Relaxed structures: P-3m1 MgBr2(0001) on F-43m CdTe(100)

10 cells of MgBr2(0001) on 6 of CdTe(100), with [1-100] along [001]; the film is strained by +2.4% and −1.5% in the plane and +0.2% along its normal. The learned potential PET-MAD placed the film on the substrate, for up to three pairs of terminations. DFT then relaxed up to 6 Å on each side of the interface, with the rest of the substrate held and the rest of the film rigid, and the same atoms of each slab alone.

The interface (60 Br, 42 Cd, 30 Mg and 42 Te atoms), relaxed in r2SCAN+rVV10:
174
Lattice="4.6152 4.6152 0 -13.8457 13.8457 0 0 0 51.84" pbc="T T F"
Te -0.323 2.311 6.606
Cd 2.305 2.304 6.57
Te -4.938 6.926 6.606
Cd -2.311 6.919 6.57
Te 0.319 6.923 6.602
Te -9.553 11.541 6.606
Cd -6.926 11.534 6.57
Te -4.296 11.539 6.602
Te -8.912 16.154 6.602
Cd 0 0.001 8.282
Cd -4.615 4.616 8.282
Cd 0 4.618 8.286
Cd -9.23 9.232 8.282
Cd -4.615 9.233 8.286
Cd -9.23 13.849 8.286
Te -2.309 4.63 9.932
Te 2.308 4.602 9.932
Te -6.925 9.245 9.932
Te -2.307 9.217 9.932
Te -6.922 13.833 9.932
Te -11.54 13.861 9.932
Cd -2.308 2.308 11.557
Cd 2.308 2.308 11.557
Cd -6.923 6.923 11.557
Cd -2.308 6.923 11.557
Cd -11.538 11.538 11.557
Cd -6.923 11.538 11.557
Te 0 2.308 13.189
Te -4.615 6.923 13.189
Te 0 6.923 13.189
Te -9.23 11.538 13.189
Te -4.615 11.538 13.189
Te -9.23 16.153 13.189
Cd 0 0 14.821
Cd -4.615 4.615 14.821
Cd 0 4.615 14.821
Cd -9.23 9.23 14.821
Cd -4.615 9.23 14.821
Cd -9.23 13.846 14.821
Te -2.308 4.615 16.453
Te 2.308 4.615 16.453
Te -6.923 9.23 16.453
Te -2.308 9.23 16.453
Te -11.538 13.846 16.453
Te -6.923 13.846 16.453
Cd -2.308 2.308 18.084
Cd 2.308 2.308 18.084
Cd -6.923 6.923 18.084
Cd -2.308 6.923 18.084
Cd -11.538 11.538 18.084
Cd -6.923 11.538 18.084
Te 0 2.308 19.716
Te -4.615 6.923 19.716
Te 0 6.923 19.716
Te -9.23 11.538 19.716
Te -4.615 11.538 19.716
Te -9.23 16.153 19.716
Cd 0 0 21.348
Cd -4.615 4.615 21.348
Cd 0 4.615 21.348
Cd -9.23 9.23 21.348
Cd -4.615 9.23 21.348
Cd -9.23 13.846 21.348
Te -2.289 4.616 22.971
Te 2.289 4.609 22.971
Te -6.909 9.224 22.967
Te -2.322 9.235 22.967
Te -11.52 13.845 22.971
Te -6.938 13.847 22.969
Cd -2.292 6.931 24.604
Cd 2.304 6.92 24.605
Cd -11.524 11.537 24.61
Cd -6.928 11.533 24.597
Cd -2.309 11.538 24.615
Cd -11.54 16.148 24.616
Te -0.012 1.973 26.282
Te -4.601 6.599 26.264
Te 0.008 7.25 26.29
Te -9.219 11.22 26.288
Te -4.63 11.863 26.27
Te -9.22 16.492 26.27
Cd -0.003 4.611 26.436
Cd -4.614 9.231 26.475
Cd -9.227 13.857 26.455
Br -2.546 2.66 29.842
Br 1.153 3.602 29.841
Br -7.163 11.894 29.844
Br -5.341 5.406 29.878
Br -1.646 6.341 29.854
Br -8.074 8.205 29.863
Br -4.399 9.119 29.858
Br -10.888 10.956 29.864
Br -13.627 13.736 29.86
Br -9.95 14.633 29.86
Mg -0.405 2.039 31.329
Mg -3.175 4.8 31.344
Mg 0.522 5.738 31.342
Mg -8.711 10.349 31.333
Mg -5.023 11.287 31.345
Mg -10.551 16.822 31.346
Mg -5.956 7.562 31.358
Mg -2.239 8.487 31.368
Mg -11.498 13.102 31.358
Mg -7.786 14.026 31.361
Br -1.017 4.184 32.834
Br 2.669 5.118 32.842
Br -3.8 6.955 32.845
Br -6.557 9.73 32.839
Br -9.336 12.484 32.844
Br -5.634 13.421 32.848
Br -12.099 15.275 32.833
Br -0.092 7.869 32.852
Br -2.886 10.641 32.851
Br -8.423 16.177 32.852
Br 1.045 3.488 36.123
Br -1.724 6.257 36.123
Br 1.968 7.18 36.123
Br -4.493 9.026 36.123
Br -0.801 9.949 36.123
Br -7.262 11.795 36.123
Br -3.57 12.718 36.123
Br -10.032 14.565 36.123
Br -6.339 15.488 36.123
Br -9.109 18.257 36.123
Mg -0.495 1.949 37.617
Mg -3.264 4.718 37.617
Mg 0.428 5.641 37.617
Mg -6.034 7.487 37.617
Mg -2.341 8.41 37.617
Mg -8.803 10.256 37.617
Mg -5.111 11.179 37.617
Mg -11.572 13.025 37.617
Mg -7.88 13.948 37.617
Mg -10.649 16.717 37.617
Br -1.113 4.1 39.109
Br 2.58 5.023 39.109
Br -3.882 6.869 39.109
Br -0.19 7.792 39.109
Br -6.651 9.638 39.109
Br -2.959 10.561 39.109
Br -9.42 12.407 39.109
Br -5.728 13.33 39.109
Br -12.189 15.176 39.109
Br -8.497 16.099 39.109
Br 1.007 3.442 42.357
Br -1.762 6.211 42.357
Br 1.93 7.134 42.357
Br -4.531 8.98 42.357
Br -0.839 9.903 42.357
Br -7.3 11.75 42.357
Br -3.608 12.673 42.357
Br -10.07 14.519 42.357
Br -6.377 15.442 42.357
Br -9.146 18.211 42.357
Mg -0.538 1.901 43.848
Mg -3.308 4.67 43.848
Mg 0.385 5.593 43.848
Mg -6.077 7.439 43.848
Mg -2.385 8.362 43.848
Mg -8.846 10.208 43.848
Mg -5.154 11.131 43.848
Mg -11.615 12.977 43.848
Mg -7.923 13.9 43.848
Mg -10.692 16.669 43.848
Br -1.156 4.049 45.347
Br 2.536 4.972 45.347
Br -3.926 6.818 45.347
Br -0.233 7.741 45.347
Br -6.695 9.587 45.347
Br -3.003 10.51 45.347
Br -9.464 12.356 45.347
Br -5.772 13.279 45.347
Br -12.233 15.125 45.347
Br -8.541 16.048 45.347

The strained slab of P-3m1 MgBr2(0001) alone (60 Br and 30 Mg atoms), relaxed in r2SCAN+rVV10:
90
Lattice="4.6152 4.6152 0 -13.8457 13.8457 0 0 0 28.8" pbc="T T F"
Br -2.502 2.706 6.661
Br 1.19 3.629 6.661
Br -5.272 5.474 6.662
Br -1.58 6.398 6.661
Br -8.041 8.244 6.661
Br -4.35 9.167 6.661
Br -10.808 11.013 6.661
Br -7.117 11.937 6.66
Br -13.578 13.782 6.661
Br -9.886 14.705 6.66
Mg -0.354 2.087 8.16
Mg -3.123 4.856 8.161
Mg 0.568 5.78 8.16
Mg -5.893 7.625 8.16
Mg -2.202 8.548 8.161
Mg -8.66 10.395 8.16
Mg -4.97 11.318 8.16
Mg -11.43 13.164 8.161
Mg -7.738 14.087 8.16
Mg -10.507 16.856 8.16
Br -0.972 4.233 9.651
Br 2.719 5.155 9.65
Br -3.743 7.001 9.652
Br -0.051 7.925 9.651
Br -6.51 9.77 9.652
Br -2.82 10.693 9.652
Br -9.28 12.54 9.651
Br -5.587 13.464 9.65
Br -12.049 15.309 9.651
Br -8.357 16.232 9.651
Br -2.585 2.615 12.916
Br 1.107 3.538 12.916
Br -5.354 5.385 12.916
Br -1.662 6.308 12.916
Br -8.123 8.154 12.916
Br -4.431 9.077 12.916
Br -10.892 10.923 12.916
Br -7.2 11.846 12.916
Br -13.661 13.692 12.916
Br -9.969 14.615 12.916
Mg -0.433 1.999 14.41
Mg -3.202 4.768 14.41
Mg 0.49 5.691 14.41
Mg -5.971 7.537 14.41
Mg -2.279 8.46 14.41
Mg -8.74 10.307 14.41
Mg -5.048 11.23 14.41
Mg -11.509 13.076 14.41
Mg -7.817 13.999 14.41
Mg -10.586 16.768 14.41
Br -1.05 4.15 15.902
Br 2.642 5.073 15.902
Br -3.819 6.919 15.902
Br -0.127 7.842 15.902
Br -6.588 9.688 15.902
Br -2.896 10.612 15.902
Br -9.357 12.458 15.902
Br -5.665 13.381 15.902
Br -12.127 15.227 15.902
Br -8.434 16.15 15.902
Br 1.069 3.493 19.15
Br -1.7 6.262 19.15
Br 1.992 7.185 19.15
Br -4.469 9.031 19.15
Br -0.777 9.954 19.15
Br -7.238 11.8 19.15
Br -3.546 12.723 19.15
Br -10.007 14.569 19.15
Br -6.315 15.492 19.15
Br -9.084 18.261 19.15
Mg -0.476 1.951 20.641
Mg -3.245 4.72 20.641
Mg 0.447 5.643 20.641
Mg -6.014 7.489 20.641
Mg -2.322 8.413 20.641
Mg -8.783 10.259 20.641
Mg -5.091 11.182 20.641
Mg -11.552 13.028 20.641
Mg -7.86 13.951 20.641
Mg -10.629 16.72 20.641
Br -1.094 4.099 22.14
Br 2.598 5.022 22.14
Br -3.863 6.868 22.14
Br -0.171 7.791 22.14
Br -6.632 9.637 22.14
Br -2.94 10.56 22.14
Br -9.401 12.406 22.14
Br -5.709 13.33 22.14
Br -12.171 15.176 22.14
Br -8.478 16.099 22.14

The interface (60 Br, 42 Cd, 30 Mg and 42 Te atoms), relaxed in r2SCAN+rVV10:
174
Lattice="4.6152 4.6152 0 -13.8457 13.8457 0 0 0 56" pbc="T T F"
Te -0.024 2.299 6.835
Te -4.64 6.915 6.835
Te -9.255 11.53 6.835
Cd 0.002 0.595 8.906
Cd 0.013 4.02 8.896
Cd -4.614 5.21 8.906
Cd -4.602 8.635 8.896
Cd -9.229 9.825 8.906
Cd -9.217 13.25 8.896
Te -2.304 4.622 10.42
Te 2.309 4.622 10.431
Te -6.919 9.237 10.42
Te -2.306 9.238 10.431
Te -11.534 13.852 10.42
Te -6.921 13.853 10.431
Cd -2.283 6.926 12.076
Cd 2.286 6.935 12.077
Cd -6.898 11.541 12.076
Cd -2.329 11.551 12.077
Cd -11.514 16.157 12.076
Cd -6.944 16.166 12.077
Te 0 2.308 13.698
Te -4.615 6.923 13.698
Te 0 6.923 13.698
Te -9.23 11.538 13.698
Te -4.615 11.538 13.698
Te -9.23 16.153 13.698
Cd 0 0 15.329
Cd -4.615 4.615 15.329
Cd 0 4.615 15.329
Cd -9.23 9.23 15.329
Cd -4.615 9.23 15.329
Cd -9.23 13.846 15.329
Te -2.308 4.615 16.961
Te 2.308 4.615 16.961
Te -6.923 9.23 16.961
Te -2.308 9.23 16.961
Te -11.538 13.846 16.961
Te -6.923 13.846 16.961
Cd -2.308 2.308 18.593
Cd 2.308 2.308 18.593
Cd -6.923 6.923 18.593
Cd -2.308 6.923 18.593
Cd -11.538 11.538 18.593
Cd -6.923 11.538 18.593
Te 0 2.308 20.225
Te -4.615 6.923 20.225
Te 0 6.923 20.225
Te -9.23 11.538 20.225
Te -4.615 11.538 20.225
Te -9.23 16.153 20.225
Cd 0 0 21.856
Cd -4.615 4.615 21.856
Cd 0 4.615 21.856
Cd -9.23 9.23 21.856
Cd -4.615 9.23 21.856
Cd -9.23 13.846 21.856
Te -2.308 4.615 23.488
Te 2.308 4.615 23.488
Te -6.923 9.23 23.488
Te -2.308 9.23 23.488
Te -11.538 13.846 23.488
Te -6.923 13.846 23.488
Cd 2.305 2.331 25.115
Cd 2.312 6.903 25.101
Cd -2.306 6.95 25.125
Cd -2.296 11.517 25.109
Cd -6.924 11.564 25.123
Cd -6.916 16.129 25.111
Te -9.229 16.113 26.75
Te -0.009 2.272 26.753
Te -4.62 6.887 26.767
Te 0.019 6.904 26.754
Te -9.24 11.505 26.764
Te -4.602 11.511 26.755
Cd -3.98 4.561 28.293
Cd -0.569 4.568 28.274
Cd -8.621 9.178 28.293
Cd -5.209 9.185 28.278
Cd -13.278 13.787 28.281
Cd -9.858 13.8 28.279
Te -2.262 4.82 30.33
Te -6.905 9.384 30.341
Te -11.57 13.939 30.33
Br -0.382 0.47 33.656
Br -3.178 3.236 33.7
Br 0.531 4.171 33.658
Br -5.928 6.012 33.683
Br -2.245 6.946 33.701
Br -8.715 8.778 33.705
Br -4.995 9.706 33.697
Br -11.465 11.543 33.699
Br -7.78 12.472 33.693
Br -10.522 15.245 33.708
Mg -1.009 2.624 35.161
Mg 2.684 3.554 35.172
Mg -3.786 5.396 35.192
Mg -0.095 6.315 35.189
Mg -6.547 8.158 35.185
Mg -2.853 9.089 35.2
Mg -9.324 10.934 35.198
Mg -5.635 11.854 35.199
Mg -12.082 13.7 35.184
Mg -8.386 14.623 35.207
Br 1.137 2.006 36.658
Br -1.627 4.762 36.671
Br 2.067 5.689 36.662
Br -4.4 7.538 36.685
Br -0.705 8.464 36.689
Br -7.17 10.302 36.68
Br -3.476 11.234 36.683
Br -9.937 13.078 36.688
Br -6.243 13.997 36.696
Br -9.011 16.783 36.68
Br 0.448 4.067 39.941
Br 4.14 4.99 39.941
Br -2.322 6.836 39.941
Br 1.371 7.759 39.941
Br -5.091 9.605 39.941
Br -1.399 10.528 39.941
Br -7.86 12.374 39.941
Br -4.168 13.297 39.941
Br -10.629 15.144 39.941
Br -6.937 16.067 39.941
Mg -1.093 2.528 41.434
Mg 2.599 3.451 41.434
Mg -3.862 5.297 41.434
Mg -0.17 6.22 41.434
Mg -6.631 8.066 41.434
Mg -2.939 8.989 41.434
Mg -9.4 10.835 41.434
Mg -5.708 11.758 41.434
Mg -12.169 13.604 41.434
Mg -8.477 14.527 41.434
Br 1.059 1.91 42.926
Br -1.71 4.679 42.926
Br 1.982 5.602 42.926
Br -4.479 7.448 42.926
Br -0.787 8.371 42.926
Br -7.248 10.217 42.926
Br -3.556 11.14 42.926
Br -10.017 12.986 42.926
Br -6.325 13.909 42.926
Br -9.094 16.678 42.926
Br 0.41 4.021 46.174
Br 4.102 4.944 46.174
Br -2.36 6.79 46.174
Br 1.333 7.713 46.174
Br -5.129 9.559 46.174
Br -1.437 10.482 46.174
Br -7.898 12.329 46.174
Br -4.206 13.252 46.174
Br -10.667 15.098 46.174
Br -6.975 16.021 46.174
Mg -1.136 2.48 47.665
Mg 2.556 3.403 47.665
Mg -3.905 5.249 47.665
Mg -0.213 6.172 47.665
Mg -6.674 8.018 47.665
Mg -2.982 8.941 47.665
Mg -9.443 10.787 47.665
Mg -5.751 11.71 47.665
Mg -12.212 13.556 47.665
Mg -8.52 14.479 47.665
Br 1.015 1.859 49.164
Br -1.754 4.628 49.164
Br 1.938 5.551 49.164
Br -4.523 7.397 49.164
Br -0.831 8.32 49.164
Br -7.292 10.166 49.164
Br -3.6 11.089 49.164
Br -10.061 12.935 49.164
Br -6.369 13.858 49.164
Br -9.138 16.627 49.164
